Relaxed structures from a DFT study of CH3CH(CH2)NC(CH3)NCH(CH3)CH3 adsorbed on Al/Ni-terminated NiAl(110)

They can include metastable forms and reference structures, such as a clean host or a free molecule. Learned potentials proposed many of the starting structures, and made any amorphous part.

A slab (Al56C8H16N2Ni56), relaxed in rev-vdW-DF2 with the first 56 atoms held:
138
Lattice="14.112 0 0 -4.704 11.6418 0 0 0 25" pbc="T T F"
Ni 0 0 6
Ni 7.056 0 6
Al 4.704 0.832 6
Al 11.76 0.832 6
Ni 2.352 1.663 6
Ni 9.408 1.663 6
Al 0 2.495 6
Al 7.056 2.495 6
Ni 4.704 3.326 6
Ni 11.76 3.326 6
Al 2.352 4.158 6
Al 9.408 4.158 6
Ni 0 4.989 6
Ni 7.056 4.989 6
Al -2.352 5.821 6
Al 4.704 5.821 6
Ni 2.352 6.652 6
Ni 9.408 6.652 6
Al 0 7.484 6
Al 7.056 7.484 6
Ni -2.352 8.316 6
Ni 4.704 8.316 6
Al 2.352 9.147 6
Al 9.408 9.147 6
Ni 0 9.979 6
Ni 7.056 9.979 6
Al -2.352 10.81 6
Al 4.704 10.81 6
Ni 3.528 0 8.037
Ni 10.584 0 8.037
Al 1.176 0.832 8.037
Al 8.232 0.832 8.037
Ni 5.88 1.663 8.037
Ni 12.936 1.663 8.037
Al 3.528 2.495 8.037
Al 10.584 2.495 8.037
Ni 1.176 3.326 8.037
Ni 8.232 3.326 8.037
Al -1.176 4.158 8.037
Al 5.88 4.158 8.037
Ni 3.528 4.989 8.037
Ni 10.584 4.989 8.037
Al 1.176 5.821 8.037
Al 8.232 5.821 8.037
Ni -1.176 6.652 8.037
Ni 5.88 6.652 8.037
Al 3.528 7.484 8.037
Al 10.584 7.484 8.037
Ni 1.176 8.316 8.037
Ni 8.232 8.316 8.037
Al -1.176 9.147 8.037
Al 5.88 9.147 8.037
Ni -3.528 9.979 8.037
Ni 3.528 9.979 8.037
Al 1.176 10.81 8.037
Al 8.232 10.81 8.037
Ni 0.011 0.001 10.032
Al 4.701 0.793 10.043
Al 11.789 0.865 10.027
Ni 2.325 1.627 10.004
Ni 9.422 1.69 10.024
Ni 11.754 3.345 10.049
Ni -0.014 4.979 10.035
Ni 9.424 6.671 10.03
Ni -2.343 8.307 10.046
Ni 0.003 9.942 10.037
Ni 7.07 10.016 10.045
Al -0.011 2.493 10.056
Al 7.063 2.481 10.058
Ni 4.712 3.318 10.075
Al 2.334 4.13 10.06
Al 9.402 4.181 10.061
Ni 7.011 5.003 10.13
Al -2.351 5.825 10.066
Al 4.706 5.818 10.143
Ni 2.365 6.611 10.08
Al 0.004 7.462 10.062
Al 7.073 7.495 10.081
Ni 4.721 8.293 10.138
Al 2.369 9.13 10.1
Al 9.425 9.158 10.054
Al -2.349 10.79 10.06
Al 4.709 10.811 10.078
Ni 2.363 11.607 10.07
Ni 10.665 0.148 11.923
Ni 5.854 1.599 11.954
Ni 12.941 1.683 11.996
Ni 1.131 3.268 11.987
Ni 8.243 3.356 11.981
Ni 3.417 4.898 12.027
Ni 10.6 5.01 11.997
Ni -1.181 6.641 11.999
Ni 1.144 8.267 12.001
Ni 8.3 8.376 11.992
Ni -3.511 9.97 11.998
Ni -1.189 11.575 11.988
Al 8.233 0.888 12.12
Al 3.472 2.375 12.058
Ni 5.989 6.791 12.133
Al 5.96 9.267 12.126
Ni 3.542 9.974 12.069
Al 1.169 0.808 12.207
Al 10.582 2.55 12.214
Al 5.887 4.056 12.204
Al -1.181 4.158 12.214
Al 1.132 5.774 12.199
Al 8.283 5.852 12.154
Al 3.454 7.412 12.216
Al 10.599 7.488 12.214
Al -1.174 9.117 12.213
Al 1.165 10.77 12.18
Al 8.275 10.847 12.187
N 4.74 4.74 13.627
N 4.735 7.165 13.722
C 4.847 9.645 13.85
H 3.776 10.013 13.918
C 5.379 5.974 13.987
H 3.597 3.13 14.21
H 5.405 10.445 14.361
C 4.968 8.336 14.624
C 4.202 3.887 14.752
H 5.984 2.632 14.89
H 7.016 4.986 14.96
H 2.501 5.212 15.04
H 7.144 6.751 14.992
H 5.997 8.287 15.011
C 6.439 5.913 15.068
H 2.945 8.266 15.414
C 5.229 3.084 15.554
C 3.224 4.641 15.643
C 3.979 8.267 15.792
H 4.704 2.262 16.064
H 5.994 5.927 16.078
H 5.739 3.678 16.323
H 2.664 3.924 16.262
H 3.741 5.33 16.325
H 4.124 7.371 16.41
H 4.116 9.151 16.432

A slab (Al56C8H16N2Ni56), relaxed in rev-vdW-DF2 with the first 56 atoms held:
138
Lattice="14.112 0 0 -4.704 11.6418 0 0 0 25" pbc="T T F"
Ni 0 0 6
Ni 7.056 0 6
Al 4.704 0.832 6
Al 11.76 0.832 6
Ni 2.352 1.663 6
Ni 9.408 1.663 6
Al 0 2.495 6
Al 7.056 2.495 6
Ni 4.704 3.326 6
Ni 11.76 3.326 6
Al 2.352 4.158 6
Al 9.408 4.158 6
Ni 0 4.989 6
Ni 7.056 4.989 6
Al -2.352 5.821 6
Al 4.704 5.821 6
Ni 2.352 6.652 6
Ni 9.408 6.652 6
Al 0 7.484 6
Al 7.056 7.484 6
Ni -2.352 8.316 6
Ni 4.704 8.316 6
Al 2.352 9.147 6
Al 9.408 9.147 6
Ni 0 9.979 6
Ni 7.056 9.979 6
Al -2.352 10.81 6
Al 4.704 10.81 6
Ni 3.528 0 8.037
Ni 10.584 0 8.037
Al 1.176 0.832 8.037
Al 8.232 0.832 8.037
Ni 5.88 1.663 8.037
Ni 12.936 1.663 8.037
Al 3.528 2.495 8.037
Al 10.584 2.495 8.037
Ni 1.176 3.326 8.037
Ni 8.232 3.326 8.037
Al -1.176 4.158 8.037
Al 5.88 4.158 8.037
Ni 3.528 4.989 8.037
Ni 10.584 4.989 8.037
Al 1.176 5.821 8.037
Al 8.232 5.821 8.037
Ni -1.176 6.652 8.037
Ni 5.88 6.652 8.037
Al 3.528 7.484 8.037
Al 10.584 7.484 8.037
Ni 1.176 8.316 8.037
Ni 8.232 8.316 8.037
Al -1.176 9.147 8.037
Al 5.88 9.147 8.037
Ni -3.528 9.979 8.037
Ni 3.528 9.979 8.037
Al 1.176 10.81 8.037
Al 8.232 10.81 8.037
Al 11.757 0.821 10.046
Ni 9.421 1.673 10.023
Ni 11.749 3.326 10.027
Al 9.422 4.178 10.036
Ni -0.022 5.009 10.012
Ni 2.345 6.67 10.026
Ni 9.403 6.661 10.045
Ni -2.36 8.314 10.038
Ni 4.704 8.32 10.039
Ni 0.002 9.973 10.014
Ni 7.054 9.971 10.038
Al -2.358 10.8 10.049
Ni 0.017 0.015 10.075
Ni 7.048 0.028 10.077
Al 4.714 0.853 10.1
Al -0.012 2.496 10.055
Al 7.049 2.506 10.078
Ni 4.688 3.336 10.12
Al 2.34 4.166 10.05
Ni 7.047 4.976 10.081
Al 4.707 5.833 10.056
Al 11.752 5.825 10.07
Al -0.007 7.49 10.072
Al 7.055 7.481 10.068
Al 9.403 9.149 10.064
Al 2.351 9.16 10.069
Al 4.703 10.81 10.065
Ni 2.339 1.655 10.163
Ni 1.118 3.377 11.927
Ni 8.335 3.356 11.934
Ni 3.51 5.028 11.939
Ni -1.191 11.573 11.931
Ni 12.914 1.643 11.952
Ni 10.576 4.993 11.993
Ni -1.191 6.653 11.992
Ni 5.876 6.653 11.993
Ni 1.173 8.309 11.989
Ni 8.231 8.31 11.994
Ni -3.529 9.983 11.982
Ni 3.532 9.977 11.997
Ni 5.912 11.632 11.986
Al 8.309 0.816 12.137
Ni 5.961 1.652 12.065
Al 10.609 2.489 12.204
Al -1.197 4.162 12.179
Al 5.857 4.163 12.248
Al 1.16 5.831 12.179
Al 8.229 5.83 12.199
Al 3.523 7.495 12.184
Al 10.58 7.49 12.196
Al -1.179 9.134 12.198
Al 5.88 9.143 12.196
Al 1.168 10.782 12.163
Al 8.236 10.789 12.152
Al 3.478 2.512 12.264
Al 1.193 0.851 12.401
H 6.207 1.777 13.895
C 5.857 2.857 13.939
H 13.475 0.954 14.228
N 3.464 2.292 14.196
N 1.377 1.267 14.311
H 6.717 3.327 14.448
H 4.095 4.952 14.524
C 2.476 1.737 14.916
C 4.635 2.877 14.875
H 9.798 10.489 15.044
C 0.113 1.003 15.051
H -0.293 3.113 15.336
C 4.34 4.295 15.376
H 4.898 2.249 15.745
C 9.452 11.275 15.733
C -0.369 2.175 15.908
H 5.221 4.712 15.889
H 8.407 11.055 16.002
H 3.488 4.319 16.069
H 12.683 2.019 16.162
C 2.671 1.576 16.405
H 3.573 0.967 16.574
H -4.059 11.208 16.651
H 0.183 2.297 16.849
H 1.837 1.059 16.874
H 2.822 2.536 16.915

A slab (Al56C8H16N2Ni56), relaxed in rev-vdW-DF2 with the first 56 atoms held:
138
Lattice="14.112 0 0 -4.704 11.6418 0 0 0 25" pbc="T T F"
Ni 0 0 6
Ni 7.056 0 6
Al 4.704 0.832 6
Al 11.76 0.832 6
Ni 2.352 1.663 6
Ni 9.408 1.663 6
Al 0 2.495 6
Al 7.056 2.495 6
Ni 4.704 3.326 6
Ni 11.76 3.326 6
Al 2.352 4.158 6
Al 9.408 4.158 6
Ni 0 4.989 6
Ni 7.056 4.989 6
Al -2.352 5.821 6
Al 4.704 5.821 6
Ni 2.352 6.652 6
Ni 9.408 6.652 6
Al 0 7.484 6
Al 7.056 7.484 6
Ni -2.352 8.316 6
Ni 4.704 8.316 6
Al 2.352 9.147 6
Al 9.408 9.147 6
Ni 0 9.979 6
Ni 7.056 9.979 6
Al -2.352 10.81 6
Al 4.704 10.81 6
Ni 3.528 0 8.037
Ni 10.584 0 8.037
Al 1.176 0.832 8.037
Al 8.232 0.832 8.037
Ni 5.88 1.663 8.037
Ni 12.936 1.663 8.037
Al 3.528 2.495 8.037
Al 10.584 2.495 8.037
Ni 1.176 3.326 8.037
Ni 8.232 3.326 8.037
Al -1.176 4.158 8.037
Al 5.88 4.158 8.037
Ni 3.528 4.989 8.037
Ni 10.584 4.989 8.037
Al 1.176 5.821 8.037
Al 8.232 5.821 8.037
Ni -1.176 6.652 8.037
Ni 5.88 6.652 8.037
Al 3.528 7.484 8.037
Al 10.584 7.484 8.037
Ni 1.176 8.316 8.037
Ni 8.232 8.316 8.037
Al -1.176 9.147 8.037
Al 5.88 9.147 8.037
Ni -3.528 9.979 8.037
Ni 3.528 9.979 8.037
Al 1.176 10.81 8.037
Al 8.232 10.81 8.037
Ni 7.07 0.012 10.022
Al 11.752 0.825 10.049
Ni 2.364 1.633 10.01
Ni 9.403 1.669 10.034
Ni 4.717 3.318 10.026
Ni 7.064 4.998 10.042
Al 11.744 5.815 10.049
Ni 9.398 6.653 10.038
Ni -2.36 8.316 10.015
Ni 7.059 9.973 10.044
Al 4.724 10.824 10.034
Ni 9.404 11.625 10.03
Al 4.71 0.826 10.067
Al -0.004 2.478 10.057
Al 7.061 2.502 10.067
Ni 11.779 3.331 10.075
Al 2.353 4.143 10.051
Al 9.409 4.158 10.063
Al 4.716 5.822 10.057
Ni 2.355 6.636 10.119
Al 0.022 7.482 10.099
Al 7.053 7.489 10.069
Ni 4.688 8.317 10.08
Al 2.361 9.14 10.079
Al 9.406 9.141 10.07
Ni 0.023 9.956 10.077
Al -2.346 10.798 10.069
Ni -0.016 4.976 10.165
Ni 1.203 3.251 11.928
Ni 3.555 4.963 11.937
Ni -1.252 6.657 11.93
Ni 3.593 10.073 11.935
Ni 10.584 0.004 11.989
Ni 12.907 1.633 11.956
Ni 5.89 1.697 11.99
Ni 8.232 3.344 11.994
Ni 10.585 4.981 11.985
Ni 5.878 6.66 11.993
Ni 8.227 8.314 11.997
Ni -3.545 9.973 11.991
Ni -1.178 11.634 11.991
Ni 1.187 8.397 12.063
Al 1.189 10.889 12.131
Al 1.17 0.806 12.176
Al 8.237 0.866 12.206
Al 3.535 2.479 12.176
Al 10.567 2.494 12.152
Al 5.888 4.169 12.189
Al 8.233 5.827 12.203
Al 3.522 7.464 12.248
Al 10.565 7.482 12.201
Al -1.212 9.144 12.163
Al 5.888 9.151 12.2
Al 8.226 10.806 12.197
Al 1.172 5.768 12.261
Al -1.154 4.161 12.398
C 2.286 7.9 13.936
H 1.383 8.59 13.889
H 12.475 2.389 14.222
N 0.958 5.831 14.193
N -0.697 4.197 14.307
H 3.014 8.556 14.444
H 3.679 5.552 14.529
C 0.108 5.081 14.912
C 1.895 6.744 14.873
C 12.762 3.082 15.046
H 10.807 4.032 15.05
H 0.524 2.028 15.327
C 3.135 5.998 15.379
C 11.444 3.449 15.733
H 1.387 7.201 15.74
C -0.39 2.249 15.899
H 3.815 6.692 15.896
H 10.902 2.527 15.997
H 13.24 1.292 16.148
H 2.875 5.184 16.07
C 0.015 5.319 16.401
H -0.267 6.371 16.567
H 11.574 4.034 16.655
H -0.101 2.73 16.843
H -0.746 4.698 16.866
H 0.971 5.15 16.914

A slab (Al56C8H16N2Ni56), relaxed in rev-vdW-DF2 with the first 56 atoms held:
138
Lattice="14.112 0 0 -4.704 11.6418 0 0 0 25" pbc="T T F"
Ni 0 0 6
Ni 7.056 0 6
Al 4.704 0.832 6
Al 11.76 0.832 6
Ni 2.352 1.663 6
Ni 9.408 1.663 6
Al 0 2.495 6
Al 7.056 2.495 6
Ni 4.704 3.326 6
Ni 11.76 3.326 6
Al 2.352 4.158 6
Al 9.408 4.158 6
Ni 0 4.989 6
Ni 7.056 4.989 6
Al -2.352 5.821 6
Al 4.704 5.821 6
Ni 2.352 6.652 6
Ni 9.408 6.652 6
Al 0 7.484 6
Al 7.056 7.484 6
Ni -2.352 8.316 6
Ni 4.704 8.316 6
Al 2.352 9.147 6
Al 9.408 9.147 6
Ni 0 9.979 6
Ni 7.056 9.979 6
Al -2.352 10.81 6
Al 4.704 10.81 6
Ni 3.528 0 8.037
Ni 10.584 0 8.037
Al 1.176 0.832 8.037
Al 8.232 0.832 8.037
Ni 5.88 1.663 8.037
Ni 12.936 1.663 8.037
Al 3.528 2.495 8.037
Al 10.584 2.495 8.037
Ni 1.176 3.326 8.037
Ni 8.232 3.326 8.037
Al -1.176 4.158 8.037
Al 5.88 4.158 8.037
Ni 3.528 4.989 8.037
Ni 10.584 4.989 8.037
Al 1.176 5.821 8.037
Al 8.232 5.821 8.037
Ni -1.176 6.652 8.037
Ni 5.88 6.652 8.037
Al 3.528 7.484 8.037
Al 10.584 7.484 8.037
Ni 1.176 8.316 8.037
Ni 8.232 8.316 8.037
Al -1.176 9.147 8.037
Al 5.88 9.147 8.037
Ni -3.528 9.979 8.037
Ni 3.528 9.979 8.037
Al 1.176 10.81 8.037
Al 8.232 10.81 8.037
Ni 7.05 0.001 10.048
Ni 2.349 1.656 10.024
Ni 9.405 1.654 10.033
Al -0.015 2.484 10.044
Ni 4.703 3.338 10.05
Al 9.395 4.146 10.041
Ni 7.062 5.003 10.029
Ni 9.399 6.648 10.027
Ni -2.357 8.333 10.017
Ni 4.716 8.321 10.031
Ni 0.002 9.979 10.039
Ni 7.055 9.986 10.047
Ni 9.405 11.639 10.037
Al 4.704 0.827 10.062
Al 11.756 0.832 10.066
Al 7.059 2.492 10.061
Ni 11.769 3.346 10.078
Al 2.357 4.163 10.097
Al -2.348 5.826 10.081
Al 4.702 5.824 10.081
Ni 2.348 6.615 10.105
Al 0.009 7.489 10.053
Al 7.066 7.497 10.056
Al 2.356 9.142 10.065
Al 9.407 9.148 10.067
Al -2.353 10.813 10.078
Al 4.701 10.809 10.069
Ni 0.005 4.987 10.194
Ni 1.128 3.237 11.935
Ni 10.519 4.964 11.946
Ni 3.534 0.004 12.001
Ni 5.877 1.664 11.982
Ni 12.933 1.666 11.986
Ni 8.242 3.323 11.987
Ni -1.156 6.719 11.952
Ni 5.929 6.688 11.97
Ni 1.175 8.304 11.986
Ni 8.235 8.325 11.996
Ni -3.537 9.973 11.994
Ni 3.527 9.985 11.994
Ni 5.879 11.633 11.993
Al 3.528 2.481 12.127
Al 5.927 4.158 12.12
Ni 3.563 4.971 12.1
Al 3.55 7.499 12.127
Al 1.171 0.808 12.211
Al 8.229 0.833 12.196
Al 10.572 2.466 12.15
Al 8.23 5.83 12.202
Al 10.584 7.484 12.152
Al -1.175 9.16 12.2
Al 5.879 9.154 12.205
Al 1.176 10.804 12.197
Al 8.231 10.818 12.196
Al -1.197 4.168 12.367
Al 1.18 5.804 12.38
C 3.548 4.518 14.086
H 10.953 4.75 14.052
N 1.128 5.141 14.237
H 3.526 3.43 14.309
N -1.133 4.652 14.266
H 4.518 4.855 14.489
H 2.919 7.263 14.578
C 11.652 4.699 14.926
C 0.016 4.843 14.926
C 2.433 5.155 14.935
H 11.5 2.533 15.055
H -2.441 6.861 15.085
C 2.782 6.565 15.42
C 11.254 3.418 15.663
C 11.378 5.992 15.695
H 10.166 3.421 15.834
H 2.351 4.52 15.831
H 10.299 6.069 15.9
H 3.713 6.55 16.006
H 1.978 6.986 16.042
C 0.096 4.646 16.421
H 11.746 3.3 16.639
H 0.629 3.702 16.626
H -2.208 6.058 16.658
H -0.889 4.565 16.875
H 0.647 5.456 16.915
